Relaxed crystal structures

CaSc2O (P4/nmm), relaxed in r2SCAN:
{"group": "P4/nmm", "origin": 2, "cell": {"a": 3.486, "c": 12.836}, "sites": [["Sc", "2c", 0.25, 0.25, 0.2655], ["Sc", "2c", 0.25, 0.25, 0.5791], ["Ca", "2c", 0.25, 0.25, 0.9089], ["O", "2c", 0.25, 0.25, 0.0942]]}

CaSc2O (P4/nmm), relaxed in r2SCAN:
{"group": "P4/nmm", "origin": 2, "cell": {"a": 3.438, "c": 26.325}, "sites": [["Sc", "2c", 0.25, 0.25, 0.2215], ["Sc", "2c", 0.25, 0.25, 0.7021], ["Sc", "2c", 0.25, 0.25, 0.3785], ["Sc", "2c", 0.25, 0.25, 0.5389], ["Ca", "2c", 0.25, 0.25, 0.0452], ["Ca", "2c", 0.25, 0.25, 0.865], ["O", "2c", 0.25, 0.25, 0.9549], ["O", "2c", 0.25, 0.25, 0.1368]]}

Sc2BO (Cmcm), relaxed in r2SCAN:
{"group": "Cmcm", "cell": {"a": 3.375, "b": 18.159, "c": 3.159}, "sites": [["Sc", "4c", 0, 0.0721, 0.25], ["Sc", "4c", 0, 0.312, 0.25], ["B", "4c", 0, 0.4747, 0.25], ["O", "4c", 0, 0.1929, 0.25]]}

BaSc2O (Pm), relaxed in r2SCAN:
{"group": "Pm", "cell": {"a": 4.342, "b": 4.343, "c": 29.926, "beta": 90.46}, "sites": [["Ba", "1a", 0, 0, 0], ["Ba", "1a", 0.0166, 0, 0.5346], ["Ba", "1a", 0.0388, 0, 0.7671], ["Ba", "1b", 0.5074, 0.5, 0.8841], ["Ba", "1b", 0.5251, 0.5, 0.6521], ["Sc", "1a", 0.0044, 0, 0.3541], ["Sc", "1a", 0.4914, 0, 0.1117], ["Sc", "1a", 0.4994, 0, 0.2612], ["Sc", "1a", 0.5082, 0, 0.4322], ["Sc", "1a", 0.9949, 0, 0.1802], ["Sc", "1b", 0, 0.5, 0.2732], ["Sc", "1b", 0.0074, 0.5, 0.4227], ["Sc", "1b", 0.4956, 0.5, 0.1903], ["Sc", "1b", 0.5038, 0.5, 0.344], ["Sc", "1b", 0.9901, 0.5, 0.1024], ["O", "1a", 0.0082, 0, 0.4315], ["O", "1a", 0.4953, 0, 0.186], ["O", "1a", 0.991, 0, 0.1026], ["O", "1b", 0.0042, 0.5, 0.3485], ["O", "1b", 0.4996, 0.5, 0.2671]]}

BaSc2O (P-4m2), relaxed in r2SCAN:
{"group": "P-4m2", "cell": {"a": 4.322, "c": 31.624}, "sites": [["Sc", "2g", 0, 0.5, 0.0057], ["Sc", "2e", 0, 0, 0.0724], ["Sc", "2f", 0.5, 0.5, 0.0826], ["Sc", "2g", 0, 0.5, 0.1489], ["Sc", "2g", 0, 0.5, 0.8391], ["O", "1a", 0, 0, 0], ["O", "2g", 0, 0.5, 0.078], ["O", "2f", 0.5, 0.5, 0.1519], ["Ba", "2e", 0, 0, 0.2714], ["Ba", "2f", 0.5, 0.5, 0.3864], ["Ba", "1d", 0, 0, 0.5]]}

BaSc2O (P-4m2), no spin, relaxed in r2SCAN:
{"group": "P-4m2", "cell": {"a": 4.325, "c": 31.272}, "sites": [["Sc", "2g", 0, 0.5, 0.0057], ["Sc", "2e", 0, 0, 0.0732], ["Sc", "2f", 0.5, 0.5, 0.0833], ["Sc", "2g", 0, 0.5, 0.1505], ["Sc", "2g", 0, 0.5, 0.8375], ["O", "1a", 0, 0, 0], ["O", "2g", 0, 0.5, 0.0787], ["O", "2f", 0.5, 0.5, 0.1533], ["Ba", "2e", 0, 0, 0.2733], ["Ba", "2f", 0.5, 0.5, 0.3879], ["Ba", "1d", 0, 0, 0.5]]}

KSc2Os (P4/nmm), relaxed in r2SCAN:
{"group": "P4/nmm", "origin": 2, "cell": {"a": 4.5, "c": 14.147}, "sites": [["Sc", "4f", 0.75, 0.25, 0.109], ["Os", "2c", 0.25, 0.25, 0.0002], ["K", "2c", 0.25, 0.25, 0.3603]]}

BaSc2Os (P4/nmm), relaxed in r2SCAN:
{"group": "P4/nmm", "origin": 2, "cell": {"a": 4.492, "c": 13.577}, "sites": [["Sc", "4f", 0.75, 0.25, 0.1138], ["Os", "2c", 0.25, 0.25, 0.0008], ["Ba", "2c", 0.25, 0.25, 0.3707]]}

RaSc2Os (Cmcm), relaxed in r2SCAN:
{"group": "Cmcm", "cell": {"a": 4.53, "b": 53.632, "c": 4.528}, "sites": [["Sc", "4c", 0, 0.9736, 0.25], ["Sc", "4c", 0, 0.5266, 0.25], ["Sc", "4c", 0, 0.9163, 0.25], ["Sc", "4c", 0, 0.5837, 0.25], ["Os", "4c", 0, 0.0554, 0.25], ["Os", "4c", 0, 0.4449, 0.25], ["Ra", "4c", 0, 0.1493, 0.25], ["Ra", "4c", 0, 0.2831, 0.25]]}

RaSc2Os (P4/nmm), relaxed in r2SCAN:
{"group": "P4/nmm", "origin": 2, "cell": {"a": 4.537, "c": 39.625}, "sites": [["Os", "2a", 0.75, 0.25, 0], ["Sc", "2c", 0.25, 0.25, 0.0388], ["Sc", "2c", 0.25, 0.25, 0.9614], ["Sc", "4f", 0.75, 0.25, 0.1104], ["Os", "2c", 0.25, 0.25, 0.1495], ["Os", "2c", 0.25, 0.25, 0.8509], ["Sc", "4f", 0.75, 0.25, 0.1878], ["Ra", "2c", 0.25, 0.25, 0.2765], ["Ra", "2c", 0.25, 0.25, 0.6324], ["Ra", "2c", 0.25, 0.25, 0.456]]}

SrSc2Os (Cmcm), relaxed in r2SCAN:
{"group": "Cmcm", "cell": {"a": 4.523, "b": 47.925, "c": 4.519}, "sites": [["Sc", "4c", 0, 0.9706, 0.25], ["Sc", "4c", 0, 0.5296, 0.25], ["Sc", "4c", 0, 0.9064, 0.25], ["Sc", "4c", 0, 0.5936, 0.25], ["Os", "4c", 0, 0.0618, 0.25], ["Os", "4c", 0, 0.4384, 0.25], ["Sr", "4c", 0, 0.1613, 0.25], ["Sr", "4c", 0, 0.2786, 0.25]]}

RaSc2Os (P4/nmm), relaxed in r2SCAN:
{"group": "P4/nmm", "origin": 2, "cell": {"a": 4.503, "c": 13.884}, "sites": [["Sc", "4f", 0.75, 0.25, 0.111], ["Os", "2c", 0.25, 0.25, 0.0009], ["Ra", "2c", 0.25, 0.25, 0.3663]]}

RaSc2Os (P4/nmm), relaxed in r2SCAN:
{"group": "P4/nmm", "origin": 2, "cell": {"a": 4.548, "c": 65.274}, "sites": [["Os", "2c", 0.25, 0.25, 0], ["Sc", "4f", 0.75, 0.25, 0.0234], ["Sc", "2c", 0.25, 0.25, 0.0666], ["Sc", "2c", 0.25, 0.25, 0.9334], ["Os", "4f", 0.75, 0.25, 0.09], ["Sc", "2c", 0.25, 0.25, 0.1135], ["Sc", "2c", 0.25, 0.25, 0.8866], ["Sc", "4f", 0.75, 0.25, 0.1565], ["Os", "2c", 0.25, 0.25, 0.1802], ["Os", "2c", 0.25, 0.25, 0.82], ["Sc", "4f", 0.75, 0.25, 0.2034], ["Ra", "2c", 0.25, 0.25, 0.2571], ["Ra", "2c", 0.25, 0.25, 0.6874], ["Ra", "2c", 0.25, 0.25, 0.3664], ["Ra", "2c", 0.25, 0.25, 0.5801], ["Ra", "2c", 0.25, 0.25, 0.4733]]}

RaSc2Os (R-3m), relaxed in r2SCAN:
{"group": "R-3m", "cell": {"a": 4.203, "c": 24.02}, "sites": [["Os", "3a", 0, 0, 0], ["Ra", "3b", 0, 0, 0.5], ["Sc", "6c", 0, 0, 0.2906]]}
